Tetragonal Au5InF8 from first principles

This crystal was derived from Ag5InF8 (I-4; itself a constructed crystal) by replacing Ag by Au.

Our DFT code relaxed the cell in PBEsol, with our DFT code's soft PAW datasets, plane waves to 420 eV, Gaussian smearing of 0.1 eV. A copy was also relaxed with the machine-learned potential SevenNet-0, r2SCAN (our DFT code) and the hybrid HISS (our DFT code).

Computing times, on virtual CPUs of a shared AMD EPYC server
Method | k-points | One run
PBEsol (our DFT code) | 6×6×6 | 89 s on 1 CPU
r2SCAN (our DFT code) | 6×6×6 | 72 s on 1 CPU
mTASK (VASP) | 6×6×6 | not given
HISS (our DFT code) | 6×6×6 | 1.7 min on 8 CPUs
HSE06 (our DFT code) | 6×6×6 | 1.7 min on 8 CPUs
SevenNet-0 | n/a | under 1 s on 1 CPU
One run is the wall time to compute the 14-atom cell from scratch, at fixed geometry with those k-points, plus any analysis of its bands, orbitals and charges, which differs between methods.

The cell's proportions changed by 24% as it relaxed. A machine-learned potential finds that this structure, once disturbed, distorts and gains at least 10 meV per atom. HISS is a doubly range-separated hybrid on PBE, with exact exchange only at middle range.

Tetragonal, I-4m2 (No. 119), with a = 6.859 Å, c = 8.671 Å
F 8i (0.309, 0, 0.056), 8i (0.190, 0, 0.347)
Au 2a (0, 0, 0), 8i (0, 0.250, 0.289)
In 2d (1/2, 0, 1/4)

In has 8 F at 2.13 to 2.28 Å.

Formation energy (eV/atom): PBEsol gives −0.996, SevenNet-0 gives −1.001, r2SCAN gives −1.215
Volume per atom (Å³): PBEsol gives 14.57, SevenNet-0 gives 15.21, r2SCAN gives 14.64, HISS gives 15.44
Highest TO phonon at Γ (cm⁻¹): PBEsol gives 456, SevenNet-0 gives 386, r2SCAN gives 475

It has no band gap in PBEsol.

At 0 K, PBEsol finds it unstable, with imaginary vibration at the zone centre (down to 55i cm⁻¹).